Relaxed crystal structures

LuMoO4 (C2/c), relaxed in r2SCAN+U:
{"group": "C2/c", "cell": {"a": 6.89, "b": 10.843, "c": 5.028, "beta": 131.41}, "sites": [["Lu", "4e", 0, 0.1317, 0.25], ["Mo", "4e", 0, 0.6018, 0.25], ["O", "8f", 0.1508, 0.2924, 0.6428], ["O", "8f", 0.2458, 0.4664, 0.2129]]}

MgMo2O4 (Fd-3m), relaxed in HSE06:
{"group": "Fd-3m", "origin": 2, "cell": {"a": 8.67}, "sites": [["Mg", "8a", 0.125, 0.125, 0.125], ["Mo", "16d", 0.5, 0.5, 0.5], ["O", "32e", 0.2556, 0.2556, 0.2556]]}

Ba3Mo2O8 (C2), relaxed in r2SCAN+U:
{"group": "C2", "cell": {"a": 10.433, "b": 5.952, "c": 7.898, "beta": 116.34}, "sites": [["Ba", "2a", 0, 0, 0], ["Ba", "4c", 0.2041, 0.9668, 0.6057], ["Mo", "4c", 0.0984, 0.4679, 0.7875], ["O", "4c", 0.0129, 0.7207, 0.298], ["O", "4c", 0.0341, 0.2411, 0.3117], ["O", "4c", 0.1926, 0.369, 0.0314], ["O", "4c", 0.2319, 0.4694, 0.6945]]}

UMoO5 (Pcca), relaxed in r2SCAN+U:
{"group": "Pcca", "cell": {"a": 7.371, "b": 4.135, "c": 12.825}, "sites": [["U", "4d", 0.25, 0, 0.0215], ["Mo", "4c", 0, 0.1086, 0.25], ["O", "4c", 0, 0.5184, 0.25], ["O", "4d", 0.25, 0, 0.209], ["O", "4e", 0.25, 0.5, 0.0247], ["O", "8f", 0.0422, 0.0113, 0.4006]]}
